Relaxed structures: Im-3m K(110) on Cmc21 MoP2(111)

5 cells of K(110) on 3 of MoP2(111), with [1-10] along [11-2]; the film is strained by +2.4% and −0.1% in the plane and −0.1% along its normal. The learned potential PET-MAD placed the film on the substrate, for up to three pairs of terminations. DFT then relaxed up to 6 Å on each side of the interface, with the rest of the substrate held and the rest of the film rigid, and the same atoms of each slab alone.

The interface (K20Mo30P60), relaxed in r2SCAN+rVV10:
110
Lattice="-4.9529 5.8416 0 -12.4769 -5.8416 0 0 0 38.4" pbc="T T F"
P -14.415 1.026 6.503
P -8.606 1.026 6.503
P -2.796 1.026 6.503
Mo -15.159 -2.578 7.06
Mo -9.349 -2.578 7.06
Mo -8.492 3.263 7.06
P -13.057 -1.359 7.339
P -7.247 -1.359 7.339
P -6.39 4.483 7.339
P -15.936 -0.278 7.399
P -10.126 -0.277 7.399
P -4.316 -0.278 7.399
Mo -13.19 -4.933 7.743
Mo -12.333 0.909 7.743
Mo -6.523 0.909 7.743
P -11.639 -2.984 7.781
P -10.782 2.858 7.781
P -4.972 2.858 7.781
P -14.535 -3.339 9.121
P -8.725 -3.339 9.121
P -7.868 2.503 9.121
Mo -14.35 -0.883 9.45
Mo -8.54 -0.883 9.45
Mo -2.73 -0.883 9.45
P -12.155 0.139 9.979
P -6.345 0.139 9.979
P -0.535 0.139 9.979
P -10.147 -4.51 10.237
P -9.29 1.331 10.237
P -3.48 1.331 10.237
Mo -12.334 -3.311 10.252
Mo -11.477 2.531 10.252
Mo -5.667 2.531 10.252
P -10.745 -1.422 10.457
P -4.935 -1.422 10.457
P -4.078 4.42 10.457
P -13.65 -1.753 11.651
P -7.841 -1.753 11.651
P -6.984 4.088 11.651
Mo -13.482 0.7 12.021
Mo -7.672 0.7 12.021
Mo -1.862 0.7 12.021
P -12.16 -4.103 12.588
P -11.303 1.738 12.588
P -5.493 1.738 12.588
P -9.254 -2.889 12.809
Mo -11.471 -1.726 12.834
Mo -5.662 -1.726 12.834
P -8.397 2.952 12.809
P -2.587 2.952 12.809
Mo -4.805 4.115 12.834
P -15.699 0.187 13.066
P -9.89 0.187 13.066
P -4.08 0.187 13.066
P -12.804 -0.168 14.24
P -7.001 -0.172 14.243
P -1.187 -0.171 14.241
Mo -13.471 -3.577 14.607
Mo -7.659 -3.573 14.607
Mo -6.8 2.263 14.605
P -11.305 -2.522 15.178
P -5.494 -2.525 15.184
P -4.625 3.313 15.171
P -14.231 -1.337 15.382
P -8.42 -1.335 15.402
Mo -16.46 -0.176 15.43
Mo -10.647 -0.175 15.438
Mo -4.835 -0.176 15.429
P -7.562 4.505 15.388
P -9.887 -4.106 15.602
P -9.027 1.728 15.612
P -3.209 1.725 15.619
P -12.744 -4.37 16.986
P -11.885 1.473 16.978
P -6.066 1.485 16.975
Mo -5.981 3.883 17.138
Mo -12.661 -1.966 17.152
Mo -6.847 -1.965 17.17
P -4.672 -0.899 17.844
P -13.498 0.218 17.779
P -7.647 0.255 17.826
Mo -10.501 -4.403 17.851
P -16.302 -0.861 17.887
P -10.513 -0.873 17.928
P -1.842 0.231 17.883
Mo -9.646 1.444 17.872
Mo -3.84 1.423 17.874
P -14.89 -2.479 18.188
P -9.064 -2.485 18.228
P -8.17 3.343 18.197
K -12.936 -3.733 20.364
K -12.423 1.382 20.389
K -5.22 3.544 20.484
K -8.646 -0.484 20.741
K -4.265 -1.041 20.887
K -15.563 -0.175 24.304
K -7.119 2.08 24.544
K -11.132 -1.424 24.556
K -2.612 1 24.588
K -6.62 -2.607 24.674
K -13.116 -3.139 28.194
K -4.64 -0.803 28.194
K -9.116 0.365 28.194
K -13.593 1.534 28.194
K -5.116 3.87 28.194
K -6.638 -2.557 31.932
K -11.115 -1.388 31.932
K -15.592 -0.22 31.932
K -2.638 0.948 31.932
K -7.115 2.117 31.932

The strained slab of Im-3m K(110) alone (K20), relaxed in r2SCAN+rVV10:
20
Lattice="-4.9529 5.8416 0 -12.4769 -5.8416 0 0 0 25.6" pbc="T T F"
K -12.889 -3.343 7.232
K -4.42 -1.01 7.237
K -8.888 0.149 7.233
K -13.371 1.32 7.241
K -4.895 3.674 7.237
K -6.663 -2.513 10.928
K -11.134 -1.34 10.934
K -15.61 -0.18 10.934
K -2.653 0.989 10.933
K -7.141 2.164 10.921
K -13.122 -3.131 14.629
K -4.645 -0.794 14.629
K -9.122 0.374 14.629
K -13.598 1.542 14.629
K -5.121 3.879 14.629
K -6.644 -2.548 18.368
K -11.12 -1.38 18.368
K -15.597 -0.211 18.368
K -2.644 0.957 18.368
K -7.12 2.125 18.368
